Relaxed structures from a DFT study of C at the Σ5 (001) twist grain boundary in fcc Rh

They can include metastable forms and reference structures, such as a clean host or a free molecule. Learned potentials proposed many of the starting structures, and made any amorphous part.

A periodic cell (CRh150), relaxed in r2SCAN with the first 20 atoms held:
151
Lattice="6.0093 6.0093 0 -6.0093 6.0093 0 -1.7949 2.9904 29.013" pbc="T T T"
Rh 1.199 3.612 0.053
Rh 1.199 9.621 0.053
Rh -1.803 6.61 1.849
Rh 4.206 6.611 1.849
Rh 0.623 1.818 2.097
Rh -0.586 4.186 2.097
Rh -4.228 5.393 2.096
Rh 1.781 5.392 2.096
Rh 0.623 7.827 2.097
Rh -3.02 9.035 2.098
Rh 2.989 9.035 2.098
Rh -0.586 10.195 2.097
Rh -1.814 4.178 28.816
Rh -4.18 5.386 28.814
Rh -3.021 7.82 28.818
Rh 2.988 7.82 28.818
Rh -5.389 9.029 28.817
Rh 0.62 9.029 28.817
Rh -1.814 10.187 28.816
Rh -4.18 11.394 28.814
Rh -1.203 2.388 3.908
Rh 1.206 3.604 3.949
Rh -2.398 4.819 3.91
Rh 3.612 4.819 3.911
Rh -0.01 6.01 3.911
Rh -3.591 7.204 3.911
Rh 2.418 7.204 3.909
Rh -1.203 8.397 3.908
Rh 1.206 9.613 3.95
Rh -0.009 12.019 3.911
Rh 0.605 1.791 5.818
Rh -0.603 4.206 5.818
Rh -4.199 5.412 5.823
Rh 1.812 5.411 5.822
Rh -1.797 6.605 5.821
Rh 4.214 6.605 5.821
Rh 0.607 7.799 5.817
Rh -2.992 9.006 5.818
Rh 3.019 9.008 5.816
Rh -0.603 10.212 5.818
Rh -1.188 2.397 7.712
Rh 1.202 3.601 7.718
Rh -2.4 4.795 7.716
Rh 0.008 6.003 7.715
Rh -3.59 7.21 7.714
Rh 2.419 7.21 7.716
Rh -1.187 8.407 7.716
Rh 1.207 9.608 7.718
Rh -2.403 10.806 7.712
Rh 0.01 12.013 7.718
Rh -0.591 4.205 9.62
Rh -4.202 5.397 9.609
Rh 1.817 5.403 9.616
Rh -1.797 6.593 9.61
Rh 4.214 6.6 9.609
Rh -5.392 7.801 9.618
Rh 0.631 7.8 9.611
Rh -3.001 9.006 9.613
Rh 3.01 9.012 9.618
Rh -0.588 10.205 9.604
Rh -1.204 2.385 11.484
Rh 1.222 3.609 11.473
Rh -2.399 4.793 11.524
Rh 0.011 6.013 11.508
Rh -3.589 7.165 11.504
Rh 2.409 7.187 11.53
Rh -1.186 8.407 11.472
Rh 1.222 9.619 11.534
Rh -2.375 10.825 11.502
Rh 0.029 12.004 11.51
Rh -0.596 10.208 13.343
Rh -0.633 4.187 13.391
Rh -1.771 6.599 13.351
Rh 4.254 6.612 13.359
Rh -5.404 7.796 13.379
Rh 0.573 7.84 13.354
Rh -2.899 8.966 13.355
Rh 3.025 8.975 13.361
Rh -4.191 5.405 13.615
Rh 1.839 5.491 13.627
C 1.274 3.615 13.937
Rh -1.239 2.386 15.44
Rh -1.213 8.418 15.423
Rh -0.037 4.855 15.722
Rh -2.437 6 15.667
Rh -4.814 7.176 15.707
Rh 1.213 7.212 15.67
Rh -3.703 9.632 15.672
Rh 2.371 9.636 15.658
Rh -0.004 10.836 15.661
Rh -2.413 12.014 15.685
Rh -1.823 4.2 17.502
Rh -4.222 5.403 17.53
Rh 1.795 5.414 17.538
Rh -0.622 6.64 17.494
Rh -3.002 7.83 17.493
Rh 3.005 7.823 17.495
Rh -5.449 9.004 17.519
Rh 0.578 9.013 17.486
Rh -1.792 10.21 17.5
Rh -0.621 12.623 17.506
Rh -1.216 2.404 19.413
Rh -0.019 4.811 19.404
Rh -2.407 6.016 19.403
Rh -4.816 7.221 19.408
Rh 1.189 7.223 19.406
Rh -1.209 8.419 19.405
Rh -3.609 9.611 19.402
Rh 2.396 9.608 19.406
Rh -0.006 10.818 19.42
Rh -2.407 12.019 19.407
Rh -1.815 4.208 21.299
Rh -4.215 5.41 21.3
Rh 1.794 5.41 21.303
Rh -0.602 6.611 21.304
Rh -3.008 7.808 21.3
Rh 2.997 7.804 21.303
Rh -5.415 9.021 21.3
Rh 0.593 9.018 21.305
Rh -1.815 10.218 21.302
Rh -0.602 12.623 21.308
Rh 0 4.806 23.199
Rh -2.408 6.002 23.199
Rh -4.811 7.217 23.2
Rh 1.195 7.215 23.201
Rh -7.221 8.412 23.195
Rh -1.214 8.411 23.196
Rh -3.61 9.614 23.198
Rh 2.4 9.613 23.198
Rh 0.001 10.815 23.201
Rh -2.408 12.012 23.201
Rh -1.796 4.205 25.093
Rh -4.21 5.413 25.094
Rh -0.603 6.607 25.093
Rh -3.004 7.802 25.092
Rh 3.005 7.802 25.092
Rh -5.418 9.009 25.094
Rh 0.591 9.008 25.094
Rh -1.796 10.214 25.093
Rh -4.21 11.422 25.095
Rh -0.603 12.617 25.091
Rh -0.002 4.816 27.004
Rh -2.389 6.009 27.002
Rh -4.82 7.202 27.003
Rh 1.19 7.202 27.003
Rh -7.206 8.395 27.004
Rh -1.197 8.394 27.004
Rh -3.604 9.609 26.965
Rh 2.405 9.609 26.966
Rh -0.002 10.826 27.003
Rh -2.389 12.018 27.002

A slab (CRh150), relaxed in r2SCAN with the first 20 atoms held:
151
Lattice="6.0093 6.0093 0 -6.0093 6.0093 0 0 0 39.71" pbc="T T F"
Rh 0.605 3.029 19.661
Rh -1.831 4.188 19.656
Rh 4.178 4.187 19.656
Rh -4.195 5.39 19.652
Rh 1.814 5.39 19.652
Rh -3.036 7.826 19.664
Rh 2.973 7.825 19.664
Rh 0.605 9.038 19.661
Rh -0.605 6.606 19.913
Rh 5.404 6.606 19.913
Rh -3.582 3.59 21.702
Rh 2.427 3.589 21.702
Rh -1.147 4.804 21.945
Rh -2.357 7.175 21.948
Rh 3.652 7.175 21.948
Rh -1.147 10.813 21.945
Rh 0.012 2.368 21.956
Rh -4.791 6.016 21.954
Rh 1.218 6.016 21.954
Rh 0.012 8.377 21.956
C -0.607 6.615 6.223
Rh 0.01 4.735 6.387
Rh -2.485 5.998 6.39
Rh 1.272 7.233 6.39
Rh -1.224 8.496 6.387
Rh 1.182 1.231 6.493
Rh -1.231 2.394 6.49
Rh -3.611 3.611 6.492
Rh 2.398 3.611 6.495
Rh 3.613 5.99 6.493
Rh 0.018 10.836 6.49
Rh -0.607 0.606 8.31
Rh 0.58 3.021 8.319
Rh -1.823 4.187 8.317
Rh -4.202 5.427 8.317
Rh 1.819 5.401 8.318
Rh -0.607 6.615 8.334
Rh -3.033 7.83 8.318
Rh 2.988 7.803 8.317
Rh 0.609 9.043 8.317
Rh -1.794 10.21 8.319
Rh 1.196 1.199 10.221
Rh -1.202 2.409 10.222
Rh 2.397 3.61 10.215
Rh -0.008 4.814 10.205
Rh -2.408 6.015 10.205
Rh 3.599 6.021 10.221
Rh 1.194 7.215 10.205
Rh -1.207 8.416 10.205
Rh 2.397 9.62 10.217
Rh -0.013 10.82 10.223
Rh 0.591 3.012 12.123
Rh -1.812 4.211 12.127
Rh 4.203 4.207 12.123
Rh -4.21 5.416 12.123
Rh 1.795 5.411 12.126
Rh -0.608 6.614 12.129
Rh 5.402 6.614 12.126
Rh -3.01 7.817 12.126
Rh 2.995 7.812 12.123
Rh 0.596 9.017 12.127
Rh 1.195 1.21 14.024
Rh -1.214 2.407 14.025
Rh 2.396 3.609 14.019
Rh 0 4.811 14.025
Rh -2.41 6.005 14.025
Rh 3.597 6.006 14.024
Rh 1.193 7.221 14.025
Rh -1.216 8.415 14.025
Rh 2.396 9.618 14.019
Rh -0.002 10.82 14.025
Rh 0.584 3.003 15.923
Rh -1.804 4.21 15.922
Rh 4.207 4.21 15.923
Rh -4.217 5.419 15.924
Rh 1.793 5.417 15.925
Rh -0.61 6.613 15.921
Rh 5.4 6.613 15.92
Rh -3.011 7.808 15.924
Rh 2.999 7.806 15.924
Rh 0.585 9.013 15.923
Rh 1.18 1.199 17.841
Rh -1.207 2.393 17.84
Rh 2.393 3.605 17.8
Rh -0.013 4.821 17.837
Rh -2.399 6.014 17.839
Rh 3.61 6.014 17.839
Rh 1.18 7.209 17.841
Rh -1.207 8.401 17.84
Rh 2.393 9.614 17.799
Rh -0.013 10.83 17.837
Rh -0.571 0.583 23.81
Rh -1.786 2.992 23.771
Rh 0.643 4.187 23.772
Rh -2.978 5.38 23.771
Rh 3.032 5.38 23.771
Rh -0.571 6.592 23.81
Rh -4.172 7.809 23.774
Rh 1.837 7.809 23.774
Rh -1.786 9.001 23.771
Rh 0.643 10.196 23.772
Rh 0.03 2.395 25.685
Rh -3.576 3.589 25.686
Rh 2.434 3.589 25.686
Rh -1.175 4.783 25.685
Rh -4.771 5.991 25.685
Rh 1.239 5.991 25.685
Rh -2.381 7.196 25.685
Rh 3.628 7.196 25.685
Rh 0.03 8.405 25.685
Rh -1.175 10.793 25.685
Rh -0.572 0.585 27.584
Rh -1.774 2.982 27.581
Rh 0.63 4.196 27.581
Rh -2.971 5.392 27.581
Rh 3.039 5.392 27.581
Rh -0.572 6.594 27.584
Rh -4.184 7.796 27.581
Rh 1.825 7.796 27.581
Rh -1.774 8.992 27.581
Rh 0.63 10.206 27.581
Rh 0.028 2.388 29.493
Rh -3.578 3.59 29.489
Rh 2.432 3.59 29.489
Rh -1.174 4.791 29.493
Rh -4.779 5.993 29.493
Rh 1.231 5.993 29.493
Rh -2.377 7.195 29.493
Rh 3.633 7.195 29.493
Rh 0.028 8.398 29.493
Rh -1.174 10.8 29.493
Rh -0.573 0.585 31.399
Rh -1.775 2.99 31.397
Rh 0.628 4.189 31.396
Rh -2.978 5.393 31.397
Rh 3.031 5.393 31.397
Rh -0.573 6.594 31.399
Rh -4.178 7.796 31.397
Rh 1.831 7.796 31.397
Rh -1.775 8.999 31.397
Rh 0.628 10.199 31.396
Rh 0.027 2.388 33.219
Rh -3.578 3.59 33.22
Rh 2.431 3.59 33.22
Rh -1.175 4.792 33.219
Rh -4.781 5.993 33.219
Rh 1.229 5.993 33.219
Rh -2.376 7.196 33.219
Rh 3.634 7.196 33.219
Rh 0.027 8.397 33.219
Rh -1.175 10.801 33.219
